Relaxed structures: I41/amd Zr9S2(110) on Pm-3m LaMg(110)

1 cell of Zr9S2(110) on 6 of LaMg(110), with [1-1-1] along [2-21]; the film is strained by +1.2% and −0.8% in the plane and −0.1% along its normal. The learned potential PET-MAD placed the film on the substrate, for up to three pairs of terminations. DFT then relaxed up to 6 Å on each side of the interface, with the rest of the substrate held and the rest of the film rigid, and the same atoms of each slab alone.

The interface (30 La, 30 Mg, 16 S and 72 Zr atoms), relaxed in r2SCAN+rVV10:
148
Lattice="3.9634 11.2103 0 -11.8903 0 0 0 0 40.32" pbc="T T F"
Mg -9.91 2.794 7.283
Mg -5.946 2.794 7.283
Mg -1.983 2.794 7.283
La -7.928 5.597 7.276
La -3.965 5.597 7.276
La -0.001 5.597 7.276
Mg -5.946 8.399 7.283
Mg -1.983 8.399 7.283
Mg 1.981 8.399 7.283
La -7.928 11.202 7.276
La -3.965 11.202 7.276
La -0.001 11.202 7.276
Mg -9.905 0.003 9.96
Mg -5.942 0.003 9.96
Mg -1.978 0.003 9.96
La -7.928 2.804 9.992
La -3.965 2.804 9.992
La -0.002 2.804 9.992
Mg -9.905 5.608 9.96
Mg -5.942 5.608 9.96
Mg -1.978 5.608 9.96
La -7.928 8.409 9.992
La -3.965 8.409 9.992
La -0.001 8.409 9.992
La -7.927 0 12.774
La -3.963 0 12.774
La 0 0 12.774
Mg -9.909 2.803 12.774
Mg -5.945 2.803 12.774
Mg -1.982 2.803 12.774
La -7.927 5.605 12.774
La -3.963 5.605 12.774
La 0 5.605 12.774
Mg -5.945 8.408 12.774
Mg -1.982 8.408 12.774
Mg 1.982 8.408 12.774
Mg -9.906 5.579 15.386
La -8.085 2.745 15.544
La -3.969 2.87 15.527
Mg -1.775 5.587 15.529
La -3.959 8.316 15.522
La 0.148 8.421 15.542
Mg -2.119 0.063 15.608
La 0.051 2.724 15.589
Mg -6.16 5.57 15.553
La -7.985 8.448 15.588
Mg -5.823 11.1 15.602
Mg -1.974 11.193 15.824
La -3.937 5.683 17.95
La -0.006 0.018 18.137
Mg -6.23 2.808 18.118
Mg -1.693 8.508 18.126
La 0.378 5.362 18.294
La -8.326 5.925 18.301
Mg -2 3.073 18.384
Mg -5.95 8.213 18.384
Mg 1.728 8.673 18.747
La -3.854 0.41 18.822
Mg -9.677 2.604 18.756
La -4.082 10.856 18.809
Zr -4.513 3.904 20.355
Zr -3.426 7.398 20.361
Zr -7.63 4.258 20.465
Zr -0.314 7.032 20.456
Zr -0.671 1.609 20.748
Zr -7.245 9.681 20.763
Zr -6.457 1.484 21.062
Zr -1.476 9.822 21.069
Zr -6.187 6.806 21.445
Zr 1.39 4.118 21.492
Zr -1.755 4.475 21.451
Zr -9.327 7.172 21.491
Zr -9.684 1.153 21.872
Zr 1.754 10.142 21.869
Zr -3.616 1.563 22.266
S -3.965 5.648 22.341
Zr -4.315 9.731 22.28
S -8.121 3.047 22.638
S 0.19 8.246 22.628
S -0.003 0.043 22.832
Zr -5.633 3.782 23.074
Zr -2.296 7.514 23.077
Zr -8.158 5.605 23.591
Zr 0.227 5.688 23.587
Zr -0.363 2.548 23.722
Zr -7.575 8.746 23.726
Zr -7.15 1.011 24.033
Zr -0.783 10.287 24.029
Zr -2.793 4.616 24.498
Zr -5.143 6.679 24.494
Zr -9.511 3.149 24.836
Zr 1.569 8.143 24.834
Zr -10.136 0.033 24.898
Zr -1.764 0.049 24.898
Zr -4.248 1.844 25.449
Zr -3.683 9.448 25.45
S 1.983 5.651 25.682
S -1.802 2.596 25.976
Zr -6.089 4.146 25.985
Zr -1.837 7.144 25.983
S -6.13 8.699 25.977
S -5.95 0.042 26.271
Zr -0.264 4.633 26.463
Zr -7.664 6.665 26.471
Zr 0.596 1.691 27.007
Zr 3.353 9.604 27.003
Zr -8.156 1.245 27.176
Zr 0.215 10.042 27.173
Zr -3.333 4.221 27.501
Zr -4.595 7.066 27.495
Zr -9.276 4.227 27.913
Zr 1.338 7.067 27.917
Zr -2.196 1.248 28.224
Zr -5.748 10.034 28.226
Zr -5.346 1.692 28.382
Zr -2.596 9.603 28.386
Zr -6.197 4.593 28.952
Zr -1.737 6.704 28.951
S -0.004 0.044 29.122
S -7.761 2.58 29.411
S -0.174 8.716 29.414
Zr -0.115 4.247 29.497
Zr -7.809 7.054 29.503
S -3.965 5.648 29.72
Zr -10.2 1.848 29.937
Zr 2.262 9.452 29.936
Zr -7.758 0.031 30.485
Zr -4.145 0.054 30.487
Zr -3.517 3.183 30.577
Zr -4.423 8.11 30.575
Zr -8.676 4.55 31.031
Zr 0.733 6.745 31.037
Zr -1.101 1.189 31.345
Zr -6.832 10.1 31.343
Zr -6.282 2.442 31.54
Zr -1.661 8.85 31.539
Zr -5.714 5.557 31.727
Zr -2.227 5.735 31.728
Zr 0.387 3.809 32.353
Zr -8.329 7.486 32.355
S -5.952 0.041 32.591
Zr -9.941 1.238 32.735
Zr 2.015 10.049 32.739
S -2.06 3.244 32.924
S -5.88 8.048 32.929
S 1.976 5.643 33.104
Zr -3.709 1.323 33.151
Zr -4.232 9.969 33.154

The strained slab of I41/amd Zr9S2(110) alone (16 S and 72 Zr atoms), relaxed in r2SCAN+rVV10:
88
Lattice="3.9634 11.2103 0 -11.8903 0 0 0 0 25.92" pbc="T T F"
Zr -4.548 4.035 6.51
Zr -3.386 7.262 6.509
Zr -7.561 4.629 6.7
Zr -0.373 6.669 6.7
Zr -0.771 1.423 7.022
Zr -7.167 9.876 7.022
Zr -6.586 1.655 7.192
Zr -1.349 9.64 7.189
Zr 1.418 4.055 7.747
Zr 2.54 7.243 7.748
Zr -1.849 4.384 7.806
Zr -6.085 6.913 7.805
Zr -9.721 1.155 8.194
Zr 1.785 10.143 8.189
Zr -3.69 1.577 8.459
Zr -4.242 9.722 8.46
S -3.967 5.649 8.588
S -8.12 3.149 8.754
S 0.185 8.15 8.753
S -0.006 0.045 9.098
Zr -5.641 3.798 9.269
Zr -2.293 7.499 9.27
Zr -8.171 5.644 9.78
Zr 0.24 5.654 9.778
Zr -0.365 2.544 9.946
Zr -7.569 8.756 9.946
Zr -7.126 1.042 10.163
Zr -0.812 10.258 10.159
Zr -2.804 4.623 10.749
Zr -5.133 6.674 10.747
Zr -9.47 3.155 11.015
Zr 1.532 8.143 11.014
Zr -10.135 0.049 11.137
Zr -1.766 0.039 11.136
Zr -4.235 1.826 11.644
Zr -3.698 9.469 11.643
S 1.983 5.653 11.897
S -1.802 2.598 12.191
Zr -6.09 4.148 12.199
Zr -1.837 7.146 12.198
S -6.131 8.701 12.191
S -5.951 0.044 12.485
Zr -0.264 4.635 12.678
Zr -7.665 6.667 12.685
Zr 0.596 1.693 13.222
Zr 3.353 9.606 13.217
Zr -8.156 1.247 13.391
Zr 0.215 10.044 13.388
Zr -3.333 4.223 13.715
Zr -4.596 7.067 13.709
Zr -9.277 4.229 14.128
Zr 1.338 7.069 14.131
Zr -2.196 1.25 14.439
Zr -5.748 10.035 14.44
Zr -5.347 1.694 14.596
Zr -2.597 9.605 14.6
Zr -6.198 4.595 15.166
Zr -1.737 6.706 15.165
S -0.004 0.046 15.336
S -7.762 2.582 15.626
S -0.175 8.718 15.629
Zr -0.116 4.249 15.711
Zr -7.809 7.056 15.718
S -3.966 5.649 15.935
Zr -10.2 1.85 16.152
Zr 2.261 9.454 16.15
Zr -7.758 0.033 16.7
Zr -4.146 0.056 16.702
Zr -3.518 3.185 16.792
Zr -4.423 8.112 16.79
Zr -8.676 4.552 17.245
Zr 0.732 6.747 17.252
Zr -1.102 1.191 17.56
Zr -6.832 10.102 17.558
Zr -6.282 2.444 17.755
Zr -1.662 8.852 17.754
Zr -5.715 5.559 17.941
Zr -2.228 5.737 17.943
Zr 0.387 3.811 18.567
Zr -8.329 7.488 18.57
S -5.953 0.043 18.805
Zr -9.941 1.24 18.949
Zr 2.014 10.05 18.953
S -2.061 3.246 19.138
S -5.881 8.05 19.143
S 1.976 5.645 19.318
Zr -3.709 1.325 19.365
Zr -4.232 9.971 19.369

The interface (30 La, 30 Mg, 16 S and 72 Zr atoms), relaxed in r2SCAN+rVV10:
148
Lattice="3.9634 11.2103 0 -11.8903 0 0 0 0 40.32" pbc="T T F"
Mg -9.91 2.794 7.066
Mg -5.946 2.794 7.066
Mg -1.983 2.794 7.066
La -7.928 5.597 7.059
La -3.965 5.597 7.059
La -0.001 5.597 7.059
Mg -5.946 8.399 7.066
Mg -1.983 8.399 7.066
Mg 1.981 8.399 7.066
La -7.928 11.202 7.059
La -3.965 11.202 7.059
La -0.001 11.202 7.059
Mg -9.905 0.003 9.742
Mg -5.942 0.003 9.742
Mg -1.978 0.003 9.742
Mg -9.905 5.608 9.742
Mg -5.942 5.608 9.742
Mg -1.978 5.608 9.742
La -7.928 2.804 9.774
La -3.965 2.804 9.774
La -0.002 2.804 9.774
La -7.928 8.409 9.774
La -3.965 8.409 9.774
La -0.001 8.409 9.774
La -7.927 0 12.557
La -3.963 0 12.557
La 0 0 12.557
Mg -9.909 2.803 12.557
Mg -5.945 2.803 12.557
Mg -1.982 2.803 12.557
La -7.927 5.605 12.557
La -3.963 5.605 12.557
La 0 5.605 12.557
Mg -5.945 8.408 12.557
Mg -1.982 8.408 12.557
Mg 1.982 8.408 12.557
La -7.837 8.472 15.081
Mg -10.166 0.183 15.248
La -4.115 8.592 15.224
Mg -1.763 0.057 15.267
La -0.005 8.469 15.344
Mg -5.884 0.054 15.387
Mg -2.248 5.849 15.442
La -3.863 2.814 15.528
La -7.9 2.853 15.452
La -0.081 3.023 15.526
Mg -5.839 5.679 15.518
Mg -9.778 5.712 15.56
La -8.234 0.191 17.745
Mg 2.437 8.076 17.757
Mg -2.281 8.273 17.917
Mg -6.271 8.413 17.888
La -3.584 0.035 17.95
La -0.235 5.376 18.088
Mg -5.913 2.482 18.392
Mg -9.866 3.061 18.477
La -7.584 5.385 18.505
La -11.715 0.297 18.576
La -4.091 5.505 18.756
Mg -2.149 2.856 19.72
Zr 0.308 8.224 19.714
Zr -1.857 10.515 19.855
Zr -8.044 1.29 20.442
Zr -9.633 6.033 20.504
Zr -8.454 9.141 20.483
Zr -4.879 9.087 20.456
Zr -2.489 7.544 21.001
Zr 1.064 10.966 20.981
Zr -4.895 1.969 21.235
S -8.679 3.687 21.183
Zr -0.639 5.366 21.252
S -0.465 0.504 21.438
S -4.888 6.597 21.386
Zr 0.905 2.766 21.572
Zr -6.361 4.453 21.753
S -0.748 9.249 21.87
Zr -7.254 7.476 22.416
Zr -6.117 10.866 22.416
Zr 1.474 8.037 22.663
Zr -3.029 10.361 22.688
Zr -3.28 5.026 22.78
Zr -2.131 2.142 22.858
Zr -8.118 2.175 23.337
Zr -9.294 5.031 23.352
Zr -4.511 7.942 23.68
Zr 2.991 10.427 23.696
Zr -1.355 7.527 23.836
Zr -0.175 10.91 23.826
Zr -4.992 2.633 24.249
Zr -0.485 4.59 24.24
S -6.699 9.191 24.529
Zr -10.858 2.1 24.734
S -6.528 0.585 24.845
Zr -6.536 5.112 24.764
S 1.039 6.639 24.853
S -2.737 3.608 25.084
Zr -5.02 11.008 25.347
Zr -8.394 7.401 25.361
Zr -2.523 9.204 25.841
Zr 0.993 9.207 25.845
Zr -2.343 1.132 26.014
Zr -3.152 6.068 26.013
Zr -7.513 2.567 26.345
Zr -9.875 4.635 26.347
Zr -5.526 8.176 26.756
Zr -7.897 10.237 26.751
Zr -5.128 0.461 27.083
Zr -0.365 6.737 27.084
Zr -4.508 3.597 27.257
Zr -0.989 3.6 27.256
Zr -10.404 1.8 27.785
Zr -6.979 5.405 27.783
S -0.762 9.206 28.033
S -0.939 1.028 28.229
S -4.55 6.172 28.228
Zr -8.845 7.713 28.358
Zr -4.565 10.695 28.361
S -8.691 3.602 28.572
Zr -3.032 8.217 28.826
Zr 1.506 10.192 28.829
Zr -3.343 1.917 29.269
Zr -2.156 5.28 29.264
Zr -6.514 2.332 29.434
Zr 1.017 4.864 29.438
Zr -6.112 7.728 29.798
Zr -7.305 10.672 29.796
Zr -0.212 7.726 30.241
Zr -1.312 10.683 30.238
Zr -0.518 2.45 30.435
Zr -4.983 4.744 30.434
Zr -9.292 1.938 30.714
Zr -8.098 5.256 30.717
S -2.749 3.609 31.275
Zr 2.859 8.4 31.281
Zr -4.387 10.004 31.285
Zr -3.088 7.253 31.725
Zr 1.559 11.134 31.731
S -6.928 0.968 31.756
S 1.434 6.224 31.761
S -6.708 9.202 31.983
Zr -4.528 1.94 32.142
Zr -0.969 5.268 32.146
Zr -11.441 0.469 32.589
Zr -6.853 3.543 32.598
Zr -10.543 3.647 32.598
Zr -5.95 6.721 32.589
Zr -1.595 2.528 33.367
Zr -3.908 4.675 33.373

The strained slab of I41/amd Zr9S2(110) alone (16 S and 72 Zr atoms), relaxed in r2SCAN+rVV10:
88
Lattice="3.9634 11.2103 0 -11.8903 0 0 0 0 26.88" pbc="T T F"
Zr 0.393 8.24 6.611
Zr -1.974 10.279 6.608
Zr -8.005 1.073 7.432
Zr -9.43 6.236 7.432
Zr -4.898 9.155 7.39
Zr -8.57 9.365 7.391
Zr -2.538 7.563 7.802
Zr 0.961 10.959 7.801
S -8.716 3.655 7.96
Zr -5.077 1.774 8.171
Zr -0.467 5.533 8.169
S -0.584 0.669 8.286
S -4.958 6.641 8.287
Zr 0.881 2.821 8.692
Zr -6.422 4.489 8.691
S -0.79 9.263 8.747
Zr -7.309 7.604 9.325
Zr -6.16 10.916 9.324
Zr 1.454 8.143 9.574
Zr -3.034 10.379 9.574
Zr -2.256 2.176 9.723
Zr -3.284 5.135 9.723
Zr -8.13 2.214 10.181
Zr -9.301 5.096 10.182
Zr -4.536 8.006 10.577
Zr 2.958 10.514 10.576
Zr -1.386 7.57 10.725
Zr -0.192 10.951 10.728
Zr -5.03 2.681 11.12
Zr -0.51 4.63 11.121
S -6.733 9.26 11.434
S -6.562 0.633 11.738
Zr -10.865 2.155 11.658
Zr -6.566 5.157 11.656
S 1.02 6.679 11.737
S -2.771 3.656 11.961
Zr -8.431 7.46 12.244
Zr -5.036 11.062 12.245
Zr -2.546 9.259 12.729
Zr 0.97 9.262 12.732
Zr -2.366 1.187 12.901
Zr -3.175 6.124 12.901
Zr -7.536 2.622 13.233
Zr -9.898 4.691 13.235
Zr -5.549 8.231 13.644
Zr -7.92 10.293 13.638
Zr -5.151 0.516 13.97
Zr -0.388 6.792 13.971
Zr -4.531 3.653 14.144
Zr -1.013 3.656 14.144
Zr -10.427 1.855 14.673
Zr -7.003 5.46 14.671
S -0.785 9.261 14.92
S -0.962 1.083 15.116
S -4.573 6.228 15.116
Zr -8.868 7.769 15.245
Zr -4.588 10.751 15.248
S -8.714 3.657 15.46
Zr -3.055 8.273 15.713
Zr 1.483 10.247 15.716
Zr -3.366 1.973 16.157
Zr -2.179 5.336 16.152
Zr -6.537 2.387 16.322
Zr 0.994 4.92 16.326
Zr -6.135 7.784 16.686
Zr -7.328 10.727 16.684
Zr -0.235 7.781 17.129
Zr -1.335 10.738 17.126
Zr -0.542 2.506 17.323
Zr -5.006 4.8 17.321
Zr -9.315 1.993 17.602
Zr -8.121 5.312 17.604
S -2.772 3.665 18.163
Zr 2.836 8.455 18.168
Zr -4.41 10.06 18.172
S -6.951 1.023 18.644
S 1.411 6.279 18.648
Zr -3.111 7.309 18.612
Zr 1.536 11.19 18.618
S -6.732 9.258 18.87
Zr -4.551 1.995 19.029
Zr -0.992 5.323 19.034
Zr -11.465 0.525 19.477
Zr -6.876 3.599 19.485
Zr -10.566 3.703 19.485
Zr -5.973 6.777 19.476
Zr -1.618 2.584 20.254
Zr -3.931 4.73 20.26

The interface (30 La, 30 Mg, 16 S and 72 Zr atoms), relaxed in r2SCAN+rVV10:
148
Lattice="3.9634 11.2103 0 -11.8903 0 0 0 0 40.32" pbc="T T F"
Mg -9.91 2.794 7.372
Mg -5.946 2.794 7.372
Mg -1.983 2.794 7.372
La -7.928 5.597 7.365
La -3.965 5.597 7.365
La -0.001 5.597 7.365
Mg -5.946 8.399 7.372
Mg -1.983 8.399 7.372
Mg 1.981 8.399 7.372
La -7.928 11.202 7.365
La -3.965 11.202 7.365
La -0.001 11.202 7.365
Mg -9.905 0.003 10.048
Mg -5.942 0.003 10.048
Mg -1.978 0.003 10.048
Mg -9.905 5.608 10.048
Mg -5.942 5.608 10.048
Mg -1.978 5.608 10.048
La -7.928 2.804 10.08
La -3.965 2.804 10.08
La -0.002 2.804 10.08
La -7.928 8.409 10.08
La -3.965 8.409 10.08
La -0.001 8.409 10.08
La -7.927 0 12.863
La -3.963 0 12.863
La 0 0 12.863
Mg -9.909 2.803 12.863
Mg -5.945 2.803 12.863
Mg -1.982 2.803 12.863
La -7.927 5.605 12.863
La -3.963 5.605 12.863
La 0 5.605 12.863
Mg -5.945 8.408 12.863
Mg -1.982 8.408 12.863
Mg 1.982 8.408 12.863
La -7.96 2.613 15.429
La -3.978 8.204 15.476
La -3.886 2.502 15.557
Mg -9.956 5.408 15.59
La -0.107 8.127 15.591
Mg -5.827 5.31 15.656
La -7.974 8.221 15.745
Mg 1.856 10.941 15.711
Mg -2.157 5.362 15.791
Mg -5.928 11.009 15.754
La 0.021 2.723 15.899
Mg -1.794 10.962 15.875
Mg -5.946 2.959 17.894
La -7.983 5.859 18.186
Mg -5.679 8.9 18.185
Mg -2.363 8.304 18.308
La -0.281 0.344 18.422
Mg -9.301 2.834 18.547
Mg -2.399 3.003 18.466
La -7.543 0.176 18.605
La -0.068 5.664 18.623
La -4.182 5.712 18.862
La 0.694 9.11 18.915
Mg -8.071 8.695 19.732
Zr -4.243 0.755 19.948
Zr 0.197 2.929 20.238
S -5.979 7.237 20.363
S -1.786 9.856 20.428
S -9.884 4.747 20.527
Zr -10.068 0.189 20.618
S -1.975 1.6 20.842
Zr -5.815 3.052 20.757
Zr -4.237 9.029 20.962
Zr -7.482 5.347 21.201
Zr -1.652 7.119 21.376
Zr 1.744 7.298 21.534
Zr -2.353 4.083 21.73
Zr 2.348 10.402 21.769
Zr -6.765 0.536 22.024
Zr -9.052 2.663 21.976
Zr -4.689 6.169 22.408
Zr -7.048 8.304 22.507
Zr -0.438 9.714 22.699
Zr 0.467 4.79 22.785
Zr -3.754 1.639 22.904
Zr -0.225 1.64 22.913
Zr -5.669 11.046 23.449
Zr -6.228 3.418 23.512
S -0.014 7.275 23.602
Zr -3.825 8.73 23.932
S -3.76 4.182 23.965
Zr -8.096 5.758 23.979
S -8.114 10.312 23.974
S -7.936 1.618 24.241
Zr -2.231 6.253 24.374
Zr 2.239 8.261 24.411
Zr -1.381 3.306 24.974
Zr 1.375 11.197 24.976
Zr -5.725 0.432 25.143
Zr -10.116 2.853 25.132
Zr -5.361 5.797 25.467
Zr -6.523 8.713 25.469
Zr 0.579 5.793 25.878
Zr -0.574 8.716 25.873
Zr -11.675 0.448 26.206
Zr -4.17 2.847 26.205
Zr -7.334 3.307 26.379
Zr -4.546 11.201 26.378
Zr -8.214 6.24 26.905
Zr -3.674 8.267 26.907
S -1.984 1.643 27.103
S -9.733 4.193 27.397
Zr -2.119 5.742 27.404
Zr 2.125 8.752 27.405
S -2.154 10.308 27.398
S -5.942 7.253 27.691
Zr -0.277 3.422 27.884
Zr 0.275 11.077 27.891
Zr -9.692 1.641 28.437
Zr -6.152 1.66 28.437
Zr -5.521 4.764 28.555
Zr -6.35 9.742 28.561
Zr 1.154 6.178 28.889
Zr -1.141 8.318 28.883
Zr -0.782 0.611 29.383
Zr -3.169 2.675 29.393
Zr -8.283 4.14 29.659
Zr -3.584 10.369 29.664
Zr -7.697 7.245 29.785
Zr -4.186 7.263 29.789
Zr -1.695 5.425 30.309
Zr 1.694 9.079 30.31
S -7.923 1.648 30.459
S -4.171 4.771 30.822
S -7.717 9.731 30.82
S 0.003 7.248 31.041
Zr -4.144 0.146 31.128
Zr 0.168 3.129 31.13
Zr -10.086 0.518 31.311
Zr -5.765 2.778 31.322
Zr -6.532 5.656 31.83
Zr -9.743 5.998 31.812
Zr -2.135 8.506 31.809
Zr -5.349 8.856 31.833
Zr -1.257 0.057 32.349
Zr -2.693 3.265 32.369
Zr -8.625 3.01 32.543
Zr -7.23 0.291 32.552
Zr -3.62 6.241 32.879
Zr -8.258 8.272 32.887
Zr -0.738 5.671 33.041
Zr 0.753 8.832 33.034

The strained slab of I41/amd Zr9S2(110) alone (16 S and 72 Zr atoms), relaxed in r2SCAN+rVV10:
88
Lattice="3.9634 11.2103 0 -11.8903 0 0 0 0 25.92" pbc="T T F"
Zr -4.184 0.312 6.554
Zr 0.231 3.001 6.554
S -5.941 7.262 6.624
S -10.001 4.878 6.836
S -1.879 9.646 6.835
Zr -9.732 0.44 6.946
Zr -6.113 2.871 6.944
S -1.977 1.657 7.109
Zr -7.506 5.396 7.274
Zr -4.375 9.128 7.272
Zr -1.753 7.211 7.965
Zr 1.761 7.313 7.964
Zr -2.309 4.079 8.204
Zr 2.319 10.445 8.204
Zr -6.777 0.499 8.357
Zr -9.067 2.813 8.355
Zr -4.73 6.183 8.681
Zr -7.149 8.341 8.683
Zr 0.41 4.782 9.122
Zr -0.4 9.741 9.121
Zr -3.777 1.644 9.22
Zr -0.178 1.669 9.221
Zr -6.242 3.456 9.753
Zr -5.64 11.069 9.755
S 0.005 7.262 9.992
Zr -8.07 5.816 10.228
Zr -3.812 8.707 10.228
S -3.801 4.193 10.3
S -8.081 10.331 10.3
S -7.922 1.658 10.57
Zr -2.241 6.234 10.76
Zr 2.25 8.289 10.759
Zr -2.575 0.01 11.314
Zr -1.38 3.301 11.313
Zr -5.731 0.454 11.483
Zr -10.114 2.86 11.482
Zr -5.359 5.806 11.796
Zr -6.522 8.722 11.797
Zr 0.581 5.802 12.206
Zr -0.573 8.725 12.201
Zr -11.673 0.457 12.534
Zr -4.169 2.856 12.533
Zr -8.508 0 12.707
Zr -7.333 3.316 12.707
Zr -8.213 6.249 13.234
Zr -3.673 8.276 13.236
S -1.983 1.652 13.431
S -9.732 4.202 13.725
Zr -2.118 5.751 13.732
Zr 2.126 8.761 13.734
S -2.153 10.317 13.726
S -5.941 7.262 14.02
Zr -0.275 3.431 14.212
Zr 0.277 11.086 14.22
Zr -9.691 1.65 14.765
Zr -6.15 1.669 14.765
Zr -5.52 4.773 14.884
Zr -6.349 9.751 14.889
Zr 1.155 6.187 15.217
Zr -1.14 8.327 15.211
Zr -0.781 0.62 15.711
Zr -3.168 2.684 15.722
Zr -8.282 4.149 15.987
Zr -3.583 10.378 15.992
Zr -7.696 7.254 16.114
Zr -4.185 7.272 16.117
Zr -1.693 5.434 16.637
Zr 1.695 9.088 16.638
S -7.922 1.657 16.788
S -4.17 4.78 17.15
S -7.716 9.74 17.148
S 0.004 7.257 17.369
Zr -4.143 0.155 17.457
Zr 0.17 3.138 17.458
Zr -10.085 0.527 17.639
Zr -5.764 2.787 17.65
Zr -9.741 6.006 18.14
Zr -2.134 8.515 18.137
Zr -6.531 5.665 18.158
Zr -5.348 8.865 18.161
Zr -1.256 0.066 18.677
Zr -2.692 3.274 18.697
Zr -7.229 0.3 18.88
Zr -8.624 3.019 18.871
Zr -3.618 6.25 19.207
Zr -8.256 8.281 19.215
Zr -0.737 5.68 19.37
Zr 0.755 8.841 19.362
